Relaxed point defects in CdZnMg6O8 (Fm-3m)

Each is one defect in a periodic cell, named by the atoms that it adds and removes. Nearby atoms may have rearranged, and its site needn't be the most stable one. Unless it was free, the lattice is the bulk crystal's, which may come from another functional.

One Mg vacancy (Cd13Mg77O104Zn13, charge -2), relaxed in r2SCAN:
207
Lattice="12.9026 0 -4.3009 4.3009 -12.9026 0 0 4.3009 -12.9026" pbc="T T T"
O 12.873 -8.622 -15.133
Mg 12.882 -6.45 -15.056
O 10.747 -6.45 -15.06
O 14.892 -6.449 -15.054
Mg 15.123 -4.361 -15.064
Mg 10.75 -4.294 -15.051
Mg 12.913 -2.157 -15.054
O 10.748 -2.141 -15.054
Mg 10.743 0.001 -15.053
O 12.894 -0.002 -15.132
Mg 12.899 2.117 -15.053
Mg 8.61 2.16 -15.054
Mg 15.12 -8.537 -15.045
O 12.874 -4.277 -14.977
Mg 8.599 -2.152 -15.049
O 8.594 -0.003 -14.98
O 10.731 2.124 -15.05
O 4.302 -6.35 -13.105
Mg 15.121 -6.46 -12.967
O 6.527 -8.6 -12.901
Zn 8.595 -8.589 -12.891
O 10.682 -8.607 -12.903
Cd 12.915 -8.589 -12.914
O 15.125 -8.606 -12.898
O 8.631 -6.529 -12.922
Mg 10.753 -6.45 -12.903
O 12.875 -6.371 -12.884
O 6.379 -4.295 -12.908
Cd 8.59 -4.311 -12.892
O 10.824 -4.293 -12.902
Zn 12.913 -4.309 -12.915
O 14.978 -4.301 -12.904
Mg 2.162 -2.157 -12.897
O 4.301 -2.202 -12.936
Mg 6.438 -2.157 -12.897
Mg 10.752 -2.154 -12.902
O 12.902 -2.227 -12.899
O 8.603 -2.074 -12.906
O 2.07 0.006 -12.907
Cd 4.297 0.009 -12.905
O 6.527 0.007 -12.905
Zn 8.598 0.001 -12.904
O 10.673 -0.006 -12.901
Cd 12.905 -0.006 -12.901
O 8.6 2.076 -12.9
Mg 2.135 2.171 -12.888
O 4.302 2.229 -12.906
Mg 6.451 2.156 -12.903
Mg 10.764 2.158 -12.908
O 12.902 2.203 -12.868
Cd 4.3 -8.508 -12.808
Mg 6.384 -6.441 -12.839
Zn 4.301 -4.354 -12.849
O 4.302 -4.098 -10.855
O 8.631 -8.624 -10.828
Mg 10.756 -8.607 -10.754
Mg 15.064 -8.593 -10.761
O 6.612 -6.452 -10.751
Mg 8.623 -6.451 -10.75
Mg 12.912 -6.449 -10.762
Mg 6.383 -4.365 -10.762
Mg 10.755 -4.296 -10.754
O 12.901 -4.293 -10.828
Mg 8.593 -2.16 -10.752
Mg 12.907 -2.152 -10.755
O 2.134 -2.12 -10.756
Mg 4.304 -2.115 -10.753
O 6.472 -2.123 -10.756
Mg 2.15 0.001 -10.752
Mg 6.459 0 -10.752
O 8.609 0.004 -10.827
Mg 10.754 0 -10.752
O 6.456 2.142 -10.752
Mg 4.29 2.158 -10.75
Mg 8.605 2.153 -10.757
O 12.899 -8.606 -10.679
Mg 6.381 -8.54 -10.742
O 10.758 -6.452 -10.746
O 15.034 -6.451 -10.723
O 8.63 -4.28 -10.675
O 10.756 -2.145 -10.749
O 4.309 0.004 -10.673
O 12.903 -0.006 -10.671
O 2.167 2.121 -10.748
O 10.745 2.147 -10.746
O 4.299 -8.802 -10.648
Zn 4.297 -8.55 -8.653
Mg 6.381 -6.462 -8.665
Cd 4.301 -4.393 -8.696
Mg 15.045 -10.751 -8.602
O 12.894 -10.68 -8.607
O 6.378 -8.606 -8.597
Cd 8.59 -8.593 -8.613
O 10.829 -8.605 -8.599
Zn 12.904 -8.603 -8.604
O 14.972 -8.602 -8.601
O 12.893 -6.527 -8.594
Mg 15.043 -6.453 -8.599
O 8.63 -6.375 -8.58
Mg 10.753 -6.45 -8.596
O 6.528 -4.303 -8.603
Zn 8.591 -4.315 -8.616
O 10.682 -4.295 -8.598
Cd 12.906 -4.301 -8.604
Mg 2.165 -2.169 -8.616
Mg 6.439 -2.169 -8.616
O 8.603 -2.228 -8.597
Mg 10.75 -2.151 -8.596
O 4.302 -2.092 -8.588
O 12.903 -2.076 -8.599
O 2.23 -0.005 -8.597
Zn 4.3 -0.011 -8.595
O 6.375 0 -8.598
Cd 8.601 -0.004 -8.599
O 10.826 -0.003 -8.601
Zn 12.899 -0.006 -8.593
O 4.303 2.074 -8.597
Mg 6.448 2.15 -8.601
Mg 2.139 2.158 -8.607
O 4.3 -6.552 -8.4
Mg 8.601 -10.75 -6.459
O 10.748 -10.754 -6.457
O 15.031 -10.751 -6.48
Mg 4.302 -10.747 -6.457
O 4.3 -8.634 -6.507
Mg 6.44 -8.593 -6.461
Mg 10.753 -8.602 -6.452
O 12.899 -8.599 -6.526
Mg 8.594 -6.45 -6.46
O 15.044 -6.446 -6.457
Mg 2.163 -4.312 -6.469
Mg 6.438 -4.313 -6.47
O 8.604 -4.297 -6.53
Mg 10.751 -4.295 -6.453
O 2.148 -2.151 -6.451
Mg 4.301 -2.172 -6.471
O 6.454 -2.153 -6.454
Mg 8.601 -2.151 -6.452
Mg 2.151 -0.004 -6.453
O 4.301 -0.003 -6.524
Mg 6.451 -0.006 -6.45
O 12.903 -0.014 -6.51
O 6.461 -10.757 -6.446
Mg 12.91 -10.754 -6.442
O 8.606 -8.605 -6.378
Mg 15.065 -8.61 -6.442
O 6.473 -6.452 -6.423
Mg 12.903 -6.454 -6.444
Mg 4.302 -6.449 -6.416
O 10.756 -6.449 -6.446
O 4.299 -4.286 -6.392
O 12.901 -4.298 -6.378
O 10.749 -2.148 -6.449
Mg 12.902 -2.128 -6.43
O 8.599 -0.005 -6.375
Mg 10.764 0.013 -6.431
O 4.302 -10.836 -4.304
Mg 6.461 -10.752 -4.304
Mg 10.752 -10.755 -4.307
O 12.874 -10.831 -4.323
O 8.612 -10.677 -4.309
Cd 4.302 -8.603 -4.3
O 6.534 -8.602 -4.301
Zn 8.605 -8.602 -4.302
O 10.677 -8.599 -4.305
Cd 12.915 -8.613 -4.291
O 15.126 -8.597 -4.306
Mg 6.46 -6.452 -4.3
O 8.611 -6.524 -4.297
Mg 10.756 -6.451 -4.302
O 4.3 -6.369 -4.297
O 12.901 -6.376 -4.305
O 2.226 -4.297 -4.299
Zn 4.299 -4.3 -4.31
O 6.375 -4.298 -4.301
Cd 8.602 -4.298 -4.305
O 10.828 -4.301 -4.305
Zn 12.903 -4.294 -4.308
Mg 2.15 -2.15 -4.3
O 4.3 -2.226 -4.303
Mg 6.45 -2.152 -4.306
O 12.901 -2.209 -4.314
O 8.599 -2.075 -4.306
Mg 10.765 -2.132 -4.287
O 2.073 -0.004 -4.302
Cd 4.295 -0.001 -4.298
O 6.519 -0.007 -4.305
Zn 8.606 0.006 -4.29
O 10.674 0.001 -4.299
Mg 15.122 -10.743 -4.238
Mg 4.3 -10.754 -2.185
O 6.471 -10.751 -2.179
O 8.606 -8.596 -2.225
O 6.459 -6.446 -2.157
O 4.299 -4.294 -2.232
Mg 6.448 -4.3 -2.152
O 6.446 -2.155 -2.153
O 2.153 -2.149 -2.15
Mg 8.593 -10.752 -2.141
O 4.302 -8.569 -2.094
Mg 6.442 -8.61 -2.142
Mg 4.3 -6.456 -2.144
Mg 2.15 -4.297 -2.149
Mg 4.296 -2.147 -2.148
Mg 2.139 0.013 -2.132
O 4.303 -0.006 -2.074
Mg 6.448 -0.004 -2.149
